Relaxed surfaces of BeZnS2 (R3m)

Miller indices refer to the conventional cell with roughly a = 3.6 Å, c = 17.9 Å. A slab's termination, or an adsorbate's site, needn't be the most stable one. Unless it was free, the lattice is the bulk crystal's, which may come from another functional.

A (11-20) slab (7 Be, 14 S and 7 Zn atoms), relaxed in r2SCAN+rVV10:
28
Lattice="6.2653 0 0 2.0884 5.9405 0 0 0 24.7917" pbc="T T F"
S 2.047 3.914 6.674
S 4.21 0.646 7.081
Zn 3.924 2.863 7.256
Be 8.132 5.771 7.47
Zn 1.111 3.01 8.592
S 5.269 3.882 8.74
Be 3.186 0.027 8.804
S 1.095 0.68 8.84
S 2.114 3.854 10.528
Be 0.037 0.013 10.632
S 4.217 0.66 10.625
Zn 4.231 2.976 10.58
Be 3.181 0.017 12.396
S 1.089 0.655 12.396
Zn 1.105 2.977 12.396
S 5.267 3.87 12.396
Be 0.037 0.013 14.16
S 4.217 0.66 14.166
Zn 4.231 2.976 14.212
S 2.114 3.854 14.264
Be 3.186 0.027 15.987
S 1.095 0.68 15.952
S 5.269 3.882 16.051
Zn 1.111 3.01 16.2
Be 8.132 5.771 17.322
Zn 3.924 2.863 17.536
S 4.21 0.646 17.711
S 2.047 3.914 18.118

A (01-18) slab (7 Be, 14 S and 7 Zn atoms), relaxed in r2SCAN+rVV10 with the first 12 atoms held:
28
Lattice="3.6172 0 0 0 10.2505 0 0 0 25.0289" pbc="T T F"
S 0 8.962 10.601
Zn 1.809 2.603 10.667
Be 1.809 7.738 10.681
S 0 3.977 10.797
S 1.809 6.409 12.416
Zn 0 0.05 12.483
Be 0 5.185 12.496
S 1.809 1.424 12.613
S 0 3.856 14.232
Be 1.809 2.632 14.311
Zn 1.809 7.747 14.298
S 0 9.121 14.428
S 0 9.383 6.917
S 0 3.615 7.055
Zn 1.809 8.208 7.411
Be 1.809 2.739 7.542
Be 0 0.008 8.817
Zn 0 5.132 8.793
S 1.809 1.18 8.874
S 1.809 6.549 8.914
S 1.809 1.31 15.986
Be 0 0.122 16.115
Zn 0 5.101 16.288
S 1.809 6.538 16.286
Be 1.809 8.23 17.434
Zn 1.809 2.825 17.66
S 0 9.172 17.828
S 0 3.938 18.289
